Relaxed structures: Pm-3m PdCu3(110) on F-43m AgI(110)

3 cells of PdCu3(110) on 2 of AgI(110), with [1-11] along [001]; the film is strained by +2.6% and +2.6% in the plane and −1.3% along its normal. The learned potential PET-MAD placed the film on the substrate, for up to three pairs of terminations. DFT then relaxed up to 6 Å on each side of the interface, with the rest of the substrate held and the rest of the film rigid, and the same atoms of each slab alone.

The interface (16 Ag, 45 Cu, 16 I and 15 Pd atoms), relaxed in r2SCAN+rVV10:
92
Lattice="0 6.5123 0 -9.2098 0 0 0 0 43.2" pbc="T T F"
I -5 1.716 7.185
I -0.395 1.716 7.185
Ag -7.34 2.559 8.515
Ag -2.735 2.559 8.515
Ag -8.937 0.201 9.412
Ag -4.332 0.201 9.412
I -6.726 5.031 9.692
I -2.121 5.031 9.692
I -4.605 1.628 11.891
I 0 1.628 11.891
Ag -6.907 3.256 11.891
Ag -2.302 3.256 11.891
Ag -4.605 0 14.193
Ag 0 0 14.193
I -6.907 4.884 14.193
I -2.302 4.884 14.193
I -4.605 1.628 16.495
I 0 1.628 16.495
Ag -6.907 3.256 16.495
Ag -2.302 3.256 16.495
Ag -4.605 0 18.798
Ag 0 0 18.798
I -6.907 4.884 18.798
I -2.302 4.884 18.798
I -4.617 1.811 21.03
I -0.065 1.734 21.161
I -6.733 4.799 22.443
I -2.175 4.883 22.469
Ag -6.953 1.958 23.131
Ag -4.417 0.04 23.205
Ag -2.454 2.076 23.218
Ag -8.924 6.406 23.311
Cu -7.943 4.191 24.725
Cu -3.401 4.192 24.733
Cu -1.908 6.433 24.743
Cu -0.299 1.993 24.78
Cu -4.838 2.101 24.796
Cu -6.552 6.312 24.753
Pd -7.201 2.013 25.921
Cu -2.597 2.032 25.907
Cu -5.661 4.182 25.905
Pd -1.054 4.198 25.884
Cu -8.79 6.367 25.938
Pd -4.194 6.365 25.956
Cu -4.924 2.022 27.234
Cu -0.306 2.043 27.223
Cu -7.987 4.193 27.195
Cu -3.379 4.189 27.194
Cu -6.475 6.359 27.221
Cu -1.867 6.358 27.211
Cu -1.091 4.198 28.447
Cu -7.23 2.029 28.473
Pd -2.621 2.021 28.467
Pd -5.695 4.195 28.468
Pd -8.764 6.37 28.475
Cu -4.152 6.359 28.483
Cu -4.925 2.024 29.729
Cu -0.32 2.024 29.729
Cu -7.995 4.195 29.729
Cu -3.39 4.195 29.729
Cu -6.46 6.365 29.729
Cu -1.855 6.365 29.729
Pd -7.227 2.024 31.008
Cu -2.622 2.024 31.008
Cu -5.692 4.195 31.008
Pd -1.087 4.195 31.008
Cu -8.762 6.365 31.008
Pd -4.157 6.365 31.008
Cu -4.924 2.023 32.259
Cu -0.319 2.026 32.261
Cu -7.994 4.194 32.259
Cu -3.388 4.197 32.261
Cu -6.458 6.368 32.261
Cu -1.854 6.365 32.259
Cu -7.229 2.023 33.53
Pd -2.623 2.023 33.518
Pd -5.692 4.194 33.518
Cu -1.089 4.193 33.53
Pd -8.762 6.364 33.518
Cu -4.159 6.364 33.53
Cu -4.922 2.025 34.824
Cu -0.319 2.024 34.823
Cu -7.992 4.196 34.824
Cu -3.389 4.195 34.823
Cu -6.458 6.366 34.823
Cu -1.852 6.367 34.824
Pd -7.226 2.024 36.02
Cu -2.62 2.022 35.978
Cu -5.69 4.193 35.978
Pd -1.086 4.195 36.02
Cu -8.76 6.364 35.978
Pd -4.156 6.366 36.02

The slab of F-43m AgI(110) alone (16 Ag and 16 I atoms), relaxed in r2SCAN+rVV10:
32
Lattice="0 6.5123 0 -9.2098 0 0 0 0 30.24" pbc="T T F"
I -5 1.716 6.957
I -0.395 1.716 6.957
Ag -7.34 2.559 8.288
Ag -2.735 2.559 8.288
Ag -8.937 0.201 9.184
Ag -4.332 0.201 9.184
I -6.726 5.031 9.464
I -2.121 5.031 9.464
I -4.605 1.628 11.663
I 0 1.628 11.663
Ag -6.907 3.256 11.663
Ag -2.302 3.256 11.663
Ag -4.605 0 13.965
Ag 0 0 13.965
I -6.907 4.884 13.965
I -2.302 4.884 13.965
I -4.605 1.628 16.268
I 0 1.628 16.268
Ag -6.907 3.256 16.268
Ag -2.302 3.256 16.268
Ag -4.605 0 18.57
Ag 0 0 18.57
I -6.907 4.884 18.57
I -2.302 4.884 18.57
I -4.804 1.771 20.767
I -0.2 1.771 20.767
Ag -7.199 3.456 21.043
Ag -2.594 3.457 21.044
Ag -8.791 5.815 21.955
Ag -4.186 5.815 21.955
I -6.526 4.955 23.282
I -1.92 4.955 23.283

The strained slab of Pm-3m PdCu3(110) alone (45 Cu and 15 Pd atoms), relaxed in r2SCAN+rVV10:
60
Lattice="0 6.5123 0 -9.2098 0 0 0 0 25.6" pbc="T T F"
Cu -0.356 1.982 7.194
Cu -4.883 2.088 7.196
Cu -3.427 4.147 7.195
Cu -7.951 4.264 7.196
Cu -6.495 6.325 7.194
Cu -1.81 6.434 7.197
Pd -7.225 2.036 8.246
Cu -2.619 2.035 8.248
Cu -5.689 4.206 8.246
Pd -1.085 4.206 8.246
Cu -8.759 6.378 8.247
Pd -4.154 6.374 8.246
Cu -4.932 2.019 9.597
Cu -0.313 2.041 9.596
Cu -8.002 4.191 9.598
Cu -3.381 4.212 9.598
Cu -6.452 6.383 9.596
Cu -1.863 6.36 9.598
Cu -7.229 2.029 10.828
Pd -2.624 2.028 10.837
Pd -5.694 4.199 10.836
Cu -1.089 4.199 10.828
Pd -8.764 6.37 10.836
Cu -4.159 6.37 10.828
Cu -4.927 2.027 12.099
Cu -0.322 2.027 12.099
Cu -7.997 4.198 12.099
Cu -3.392 4.198 12.099
Cu -6.462 6.369 12.099
Cu -1.857 6.369 12.099
Pd -7.23 2.027 13.378
Cu -2.625 2.027 13.378
Cu -5.695 4.198 13.378
Pd -1.09 4.198 13.378
Cu -8.765 6.369 13.378
Pd -4.16 6.369 13.378
Cu -4.926 2.026 14.629
Cu -0.321 2.03 14.63
Cu -7.996 4.197 14.629
Cu -3.391 4.2 14.63
Cu -6.461 6.371 14.63
Cu -1.857 6.368 14.629
Cu -7.231 2.026 15.9
Pd -2.625 2.026 15.888
Pd -5.695 4.197 15.888
Cu -1.091 4.196 15.9
Pd -8.765 6.367 15.888
Cu -4.161 6.367 15.9
Cu -4.925 2.028 17.194
Cu -0.321 2.027 17.193
Cu -7.995 4.199 17.194
Cu -3.391 4.198 17.193
Cu -6.461 6.369 17.193
Cu -1.855 6.37 17.194
Cu -2.623 2.025 18.348
Cu -5.693 4.196 18.348
Cu -8.763 6.367 18.348
Pd -7.229 2.027 18.39
Pd -1.089 4.198 18.39
Pd -4.159 6.369 18.39

The interface (16 Ag, 45 Cu, 16 I and 15 Pd atoms), relaxed in r2SCAN+rVV10:
92
Lattice="0 6.5123 0 -9.2098 0 0 0 0 43.2" pbc="T T F"
I -5 1.716 7.23
I -0.395 1.716 7.23
Ag -7.34 2.559 8.561
Ag -2.735 2.559 8.561
Ag -8.937 0.201 9.457
Ag -4.332 0.201 9.457
I -6.726 5.031 9.737
I -2.121 5.031 9.737
I -4.605 1.628 11.936
I 0 1.628 11.936
Ag -6.907 3.256 11.936
Ag -2.302 3.256 11.936
Ag -4.605 0 14.238
Ag 0 0 14.238
I -6.907 4.884 14.238
I -2.302 4.884 14.238
I -4.605 1.628 16.541
I 0 1.628 16.541
Ag -6.907 3.256 16.541
Ag -2.302 3.256 16.541
Ag -4.605 0 18.843
Ag 0 0 18.843
I -6.907 4.884 18.843
I -2.302 4.884 18.843
I -4.484 2.023 20.82
I -0.135 2.047 20.867
Ag -6.932 1.922 22.244
I -2.266 5.409 22.59
I -6.739 4.838 22.822
Ag -3.053 2.758 23.237
Ag -4.793 0.496 23.317
Ag -0.064 0.959 23.398
Pd -5.595 2.899 24.655
Pd -8.631 5.03 24.735
Pd -2.419 0.581 24.786
Cu -7.048 0.708 24.763
Cu -0.968 2.907 24.842
Cu -3.882 4.915 24.766
Cu -4.769 0.714 25.997
Cu -7.848 2.848 25.985
Cu -3.249 2.785 26.003
Cu -6.295 5.024 26.013
Cu -0.148 0.68 26.053
Cu -1.63 5.016 26.095
Cu -5.526 2.856 27.23
Pd -7.056 0.685 27.277
Cu -2.469 0.683 27.291
Pd -0.924 2.837 27.306
Cu -8.59 5.014 27.273
Pd -3.995 5.022 27.258
Cu -4.76 0.676 28.543
Cu -7.823 2.852 28.544
Cu -3.237 2.858 28.548
Cu -6.294 5.017 28.539
Cu -0.147 0.671 28.566
Cu -1.705 5.014 28.573
Cu -7.063 0.678 29.809
Pd -2.458 0.678 29.809
Pd -5.528 2.848 29.809
Cu -0.923 2.848 29.809
Pd -8.598 5.019 29.809
Cu -3.993 5.019 29.809
Cu -4.76 0.678 31.088
Cu -0.155 0.678 31.088
Cu -7.83 2.848 31.088
Cu -3.225 2.848 31.088
Cu -6.295 5.019 31.088
Cu -1.69 5.019 31.088
Pd -7.061 0.678 32.343
Pd -0.921 2.849 32.343
Pd -3.991 5.019 32.343
Cu -2.457 0.679 32.36
Cu -5.527 2.85 32.36
Cu -8.597 5.02 32.36
Cu -4.754 0.686 33.573
Cu -0.158 0.672 33.572
Cu -3.228 2.843 33.572
Cu -7.824 2.857 33.573
Cu -6.298 5.014 33.572
Cu -1.684 5.028 33.573
Cu -7.06 0.681 34.929
Pd -2.456 0.68 34.942
Pd -5.526 2.851 34.942
Cu -0.92 2.852 34.929
Pd -8.596 5.022 34.942
Cu -3.99 5.023 34.929
Cu -4.797 0.626 35.977
Cu -0.114 0.737 35.976
Cu -7.867 2.796 35.977
Cu -3.184 2.908 35.976
Cu -1.728 4.967 35.977
Cu -6.253 5.079 35.976

The strained slab of Pm-3m PdCu3(110) alone (45 Cu and 15 Pd atoms), relaxed in r2SCAN+rVV10:
60
Lattice="0 6.5123 0 -9.2098 0 0 0 0 25.6" pbc="T T F"
Pd -2.452 0.684 7.209
Pd -5.52 2.855 7.209
Pd -8.592 5.027 7.209
Cu -7.058 0.686 7.26
Cu -0.918 2.857 7.261
Cu -3.983 5.024 7.26
Cu -4.753 0.684 8.406
Cu -0.15 0.684 8.406
Cu -7.822 2.857 8.407
Cu -3.22 2.853 8.408
Cu -6.289 5.026 8.404
Cu -1.682 5.028 8.408
Pd -7.057 0.683 9.712
Cu -2.452 0.683 9.685
Cu -5.522 2.854 9.685
Pd -0.917 2.854 9.713
Cu -8.59 5.024 9.685
Pd -3.987 5.024 9.713
Cu -4.755 0.682 10.966
Cu -0.153 0.679 10.966
Cu -7.825 2.852 10.967
Cu -3.222 2.851 10.967
Cu -6.293 5.021 10.966
Cu -1.686 5.024 10.967
Cu -7.061 0.679 12.225
Pd -2.456 0.679 12.225
Pd -5.526 2.849 12.225
Cu -0.921 2.849 12.225
Pd -8.596 5.02 12.225
Cu -3.991 5.02 12.225
Cu -4.758 0.679 13.504
Cu -0.153 0.679 13.504
Cu -7.828 2.849 13.504
Cu -3.223 2.849 13.504
Cu -6.293 5.02 13.504
Cu -1.688 5.02 13.504
Pd -7.059 0.679 14.76
Cu -2.455 0.68 14.776
Pd -0.919 2.85 14.76
Cu -5.525 2.85 14.776
Cu -8.595 5.021 14.776
Pd -3.989 5.02 14.76
Cu -4.752 0.687 15.989
Cu -0.156 0.673 15.988
Cu -3.226 2.844 15.988
Cu -7.822 2.858 15.989
Cu -6.296 5.015 15.988
Cu -1.682 5.029 15.989
Cu -7.058 0.682 17.345
Cu -0.918 2.853 17.345
Cu -3.988 5.024 17.345
Pd -2.454 0.681 17.358
Pd -5.524 2.852 17.358
Pd -8.594 5.023 17.358
Cu -4.795 0.627 18.393
Cu -0.112 0.738 18.392
Cu -7.865 2.797 18.393
Cu -3.182 2.909 18.392
Cu -1.725 4.968 18.393
Cu -6.251 5.08 18.392
